Relaxed structures: Fm-3m Al(111) on Pnma CaH2(100)

15 cells of Al(111) on 4 of CaH2(100), with [31-4] along [021]; the film is strained by −3.0% and −3.8% in the plane and +2.8% along its normal. The learned potential PET-MAD placed the film on the substrate, for up to three pairs of terminations. DFT then relaxed up to 6 Å on each side of the interface, with the rest of the substrate held and the rest of the film rigid, and the same atoms of each slab alone.

The interface (Al90Ca56H112), relaxed in r2SCAN+rVV10:
258
Lattice="7.0857 6.7632 0 -7.0857 6.7632 0 0 0 48" pbc="T T F"
H -4.426 5.528 7.288
H -0.883 5.528 7.288
H 2.66 5.528 7.288
H -0.883 12.291 7.288
H -0.886 2.774 7.523
H 2.657 2.774 7.523
H -0.886 9.537 7.523
H 2.657 9.537 7.523
Ca -2.656 4.23 8.129
Ca 0.887 4.23 8.129
Ca 4.43 4.23 8.129
Ca 0.887 10.993 8.129
Ca -4.429 7.483 8.466
Ca -0.886 7.483 8.466
Ca 2.657 7.483 8.466
Ca 6.2 7.483 8.466
H -6.2 6.343 9.017
H -2.657 6.343 9.017
H 0.886 6.343 9.017
H 4.429 6.343 9.017
H 0.888 2.196 9.615
H -2.655 8.959 9.615
H 0.888 8.959 9.615
H 4.431 8.959 9.615
H -4.43 4.6 9.962
H -0.887 4.6 9.962
H 2.656 4.599 9.962
H -0.887 11.363 9.962
H -4.43 7.25 10.695
H -0.887 7.25 10.695
H 2.656 7.25 10.695
H 6.199 7.25 10.695
Ca -6.202 5.99 11.222
Ca -2.659 5.99 11.222
Ca 0.884 5.99 11.222
Ca 4.427 5.99 11.222
Ca -0.886 2.64 11.308
Ca 2.656 2.64 11.308
Ca -0.886 9.403 11.308
Ca 2.656 9.403 11.308
H -2.657 3.857 11.915
H 0.885 3.857 11.915
H -2.657 10.62 11.915
H 0.885 10.62 11.915
H 0.886 1.189 12.574
H -2.657 7.952 12.574
H 0.886 7.952 12.574
H 4.428 7.952 12.574
H -4.429 5.575 12.891
H -0.886 5.575 12.891
H 2.657 5.575 12.891
H -0.886 12.338 12.891
H -0.886 2.895 13.578
H 2.657 2.894 13.578
H -0.886 9.658 13.578
H 2.657 9.658 13.578
Ca -2.657 4.141 14.142
Ca 0.886 4.141 14.142
Ca -2.657 10.904 14.142
Ca 0.886 10.904 14.142
Ca -4.429 7.523 14.265
Ca -0.886 7.523 14.265
Ca 2.657 7.522 14.265
Ca 6.2 7.523 14.265
H -6.2 6.276 14.83
H -2.657 6.276 14.83
H 0.886 6.276 14.83
H 4.428 6.276 14.83
H 0.886 2.193 15.517
H -2.657 8.956 15.517
H 0.886 8.956 15.517
H 4.428 8.956 15.517
H -4.429 4.57 15.833
H -0.886 4.57 15.833
H 2.657 4.57 15.833
H -0.886 11.333 15.833
H -4.429 7.25 16.52
H -0.886 7.25 16.52
H 2.657 7.25 16.52
H 6.2 7.25 16.52
Ca -6.2 6.004 17.085
Ca -2.657 6.004 17.085
Ca 0.886 6.004 17.085
Ca 4.428 6.004 17.085
Ca -0.886 2.622 17.208
Ca 2.657 2.622 17.208
Ca -0.886 9.386 17.208
Ca 2.657 9.386 17.208
H -2.657 3.869 17.772
H 0.886 3.869 17.772
H -2.657 10.632 17.772
H 0.886 10.632 17.772
H 0.886 1.189 18.459
H -2.657 7.952 18.459
H 0.886 7.952 18.459
H 4.428 7.952 18.459
H -4.429 5.575 18.776
H -0.886 5.575 18.776
H 2.657 5.575 18.776
H -0.886 12.338 18.776
H -0.886 2.895 19.462
H 2.657 2.894 19.462
H -0.886 9.658 19.462
H 2.657 9.658 19.462
Ca -2.657 4.141 20.027
Ca 0.886 4.141 20.027
Ca -2.657 10.904 20.027
Ca 0.886 10.904 20.027
Ca -4.429 7.523 20.15
Ca -0.886 7.523 20.15
Ca 2.657 7.522 20.15
Ca 6.2 7.523 20.15
H -6.2 6.276 20.715
H -2.657 6.276 20.715
H 0.886 6.276 20.715
H 4.428 6.276 20.715
H 0.886 2.193 21.401
H -2.657 8.956 21.401
H 0.886 8.956 21.401
H 4.428 8.956 21.401
H -4.429 4.57 21.718
H -0.886 4.57 21.718
H 2.657 4.57 21.718
H -0.886 11.333 21.718
H -0.882 7.244 22.386
H 6.204 7.218 22.407
H -4.425 7.253 22.415
H 2.656 7.252 22.416
Ca -2.644 6.016 22.934
Ca 0.879 6.011 22.936
Ca -0.881 2.588 23.047
Ca 2.693 2.656 23.038
Ca -6.196 6.001 22.977
Ca 4.431 6.003 22.974
Ca 2.63 9.419 23.035
Ca -0.881 9.356 23.147
H -2.647 3.864 23.53
H 0.886 3.862 23.54
H -2.608 10.646 23.698
H 0.848 10.644 23.698
H 0.888 1.218 24.316
H -2.592 7.912 24.316
H 0.831 7.902 24.327
H 4.44 7.982 24.305
H -4.428 5.565 24.625
H 2.664 5.564 24.628
H -0.871 5.55 24.73
H -0.873 12.357 24.89
H -0.873 2.889 25.284
H 2.739 2.956 25.254
H 2.591 9.716 25.251
H -0.873 9.645 25.468
Ca -2.652 4.078 25.724
Ca 0.903 4.079 25.741
Ca -4.401 7.563 25.87
Ca 2.657 7.562 25.868
Ca -2.627 10.899 26.016
Ca 0.881 10.902 26.022
Ca -0.873 0.834 26.176
Ca -0.873 7.483 26.173
H -2.832 6.033 26.699
H 1.107 6.012 26.753
H -6.03 6.431 26.818
H 4.295 6.431 26.801
H 4.256 8.973 26.845
H 1.104 2.228 26.887
H -2.781 8.528 26.971
H 1.047 8.526 26.984
Al -3.154 5.528 28.463
Al 1.405 5.531 28.523
Al 3.927 9.453 28.532
Al 1.409 2.69 28.583
Al -5.616 6.723 28.69
Al 3.877 6.728 28.67
Al -3.209 8.235 28.71
Al 1.466 8.239 28.725
Al -0.878 4.108 28.898
Al -0.868 12.166 28.98
Al 3.689 4.108 29.09
Al -0.872 9.564 29.056
Al 1.62 10.871 29.103
Al -0.876 1.358 29.22
Al -0.88 6.838 29.214
Al -2.544 4.108 31.183
Al 2.175 4.107 31.323
Al 4.564 5.481 31.345
Al 2.2 6.811 31.258
Al -4.889 8.163 31.26
Al -0.159 2.769 31.392
Al -0.158 5.442 31.388
Al -4.858 5.479 31.363
Al -2.544 6.806 31.383
Al 6.936 6.796 31.418
Al -0.15 8.177 31.423
Al 4.536 8.174 31.371
Al -2.524 9.5 31.365
Al 2.224 9.502 31.382
Al -0.171 10.874 31.369
Al 0.619 1.401 33.741
Al -1.743 2.754 33.741
Al -4.105 4.107 33.741
Al 0.619 4.107 33.741
Al -1.743 5.459 33.741
Al 2.981 5.459 33.741
Al -4.105 6.812 33.741
Al 0.619 6.812 33.741
Al 5.343 6.812 33.741
Al -1.743 8.165 33.741
Al 2.981 8.165 33.741
Al -4.105 9.517 33.741
Al 0.619 9.517 33.741
Al -1.743 10.87 33.741
Al 0.619 12.222 33.741
Al -0.955 1.401 36.101
Al 1.406 2.754 36.101
Al -0.955 4.107 36.101
Al 3.768 4.107 36.101
Al -3.317 5.459 36.101
Al 1.406 5.459 36.101
Al -5.679 6.812 36.101
Al -0.955 6.812 36.101
Al 3.768 6.812 36.101
Al -3.317 8.165 36.101
Al 1.406 8.165 36.101
Al -0.955 9.517 36.101
Al 3.768 9.517 36.101
Al 1.406 10.87 36.101
Al -0.955 12.222 36.101
Al -0.162 2.751 38.463
Al -2.524 4.104 38.463
Al 2.2 4.104 38.463
Al -4.885 5.457 38.463
Al -0.162 5.457 38.463
Al 4.562 5.457 38.463
Al -2.524 6.809 38.463
Al 2.2 6.809 38.463
Al 6.924 6.809 38.463
Al -4.885 8.162 38.463
Al -0.162 8.162 38.463
Al 4.562 8.162 38.463
Al -2.524 9.515 38.463
Al 2.2 9.515 38.463
Al -0.162 10.867 38.463
Al 0.623 1.402 40.838
Al -1.739 2.754 40.838
Al -4.101 4.107 40.838
Al 0.623 4.107 40.838
Al -1.739 5.46 40.838
Al 2.985 5.46 40.838
Al -4.101 6.812 40.838
Al 0.623 6.812 40.838
Al 5.347 6.812 40.838
Al -1.739 8.165 40.838
Al 2.985 8.165 40.838
Al -4.101 9.518 40.838
Al 0.623 9.518 40.838
Al -1.739 10.87 40.838
Al 0.623 12.223 40.838

The strained slab of Fm-3m Al(111) alone (Al90), relaxed in r2SCAN+rVV10:
90
Lattice="7.0857 6.7632 0 -7.0857 6.7632 0 0 0 25.6" pbc="T T F"
Al -0.882 1.41 6.777
Al 1.479 2.763 6.777
Al -0.882 4.115 6.777
Al 3.841 4.115 6.778
Al -3.244 5.468 6.777
Al 1.479 5.468 6.777
Al -5.606 6.821 6.777
Al -0.882 6.82 6.777
Al 3.841 6.82 6.777
Al -3.244 8.173 6.777
Al 1.479 8.173 6.778
Al -0.882 9.526 6.777
Al 3.841 9.526 6.777
Al 1.479 10.878 6.777
Al -0.882 12.231 6.777
Al -0.098 2.763 9.217
Al -2.46 4.115 9.217
Al 2.264 4.115 9.217
Al -4.822 5.468 9.217
Al -0.098 5.468 9.217
Al 4.626 5.468 9.217
Al -2.46 6.821 9.217
Al 2.264 6.821 9.217
Al 6.988 6.821 9.217
Al -4.822 8.173 9.217
Al -0.098 8.173 9.217
Al 4.626 8.173 9.217
Al -2.46 9.526 9.217
Al 2.264 9.526 9.217
Al -0.098 10.879 9.217
Al 0.684 1.41 11.617
Al -1.678 2.763 11.617
Al -4.04 4.115 11.617
Al 0.684 4.115 11.617
Al -1.678 5.468 11.617
Al 3.046 5.468 11.617
Al -4.04 6.821 11.617
Al 0.684 6.821 11.617
Al 5.407 6.821 11.617
Al -1.678 8.173 11.617
Al 3.046 8.173 11.617
Al -4.04 9.526 11.617
Al 0.684 9.526 11.617
Al -1.678 10.878 11.617
Al 0.684 12.231 11.617
Al -0.891 1.41 13.977
Al 1.471 2.763 13.977
Al -0.891 4.115 13.977
Al 3.833 4.115 13.977
Al -3.253 5.468 13.977
Al 1.471 5.468 13.977
Al -5.615 6.821 13.977
Al -0.891 6.821 13.977
Al 3.833 6.821 13.977
Al -3.253 8.173 13.977
Al 1.471 8.173 13.977
Al -0.891 9.526 13.977
Al 3.833 9.526 13.977
Al 1.471 10.878 13.977
Al -0.891 12.231 13.977
Al -0.097 2.76 16.34
Al -2.459 4.113 16.34
Al 2.265 4.113 16.34
Al -4.821 5.465 16.34
Al -0.097 5.465 16.34
Al 4.627 5.465 16.34
Al -2.459 6.818 16.34
Al 2.265 6.818 16.34
Al 6.989 6.818 16.34
Al -4.821 8.171 16.34
Al -0.097 8.171 16.34
Al 4.627 8.171 16.34
Al -2.459 9.523 16.34
Al 2.265 9.523 16.34
Al -0.097 10.876 16.34
Al 0.688 1.41 18.714
Al -1.674 2.763 18.714
Al -4.036 4.116 18.714
Al 0.688 4.116 18.714
Al -1.674 5.468 18.714
Al 3.05 5.468 18.714
Al -4.036 6.821 18.714
Al 0.688 6.821 18.714
Al 5.411 6.821 18.714
Al -1.674 8.174 18.714
Al 3.05 8.174 18.714
Al -4.036 9.526 18.714
Al 0.688 9.526 18.714
Al -1.674 10.879 18.714
Al 0.688 12.231 18.714
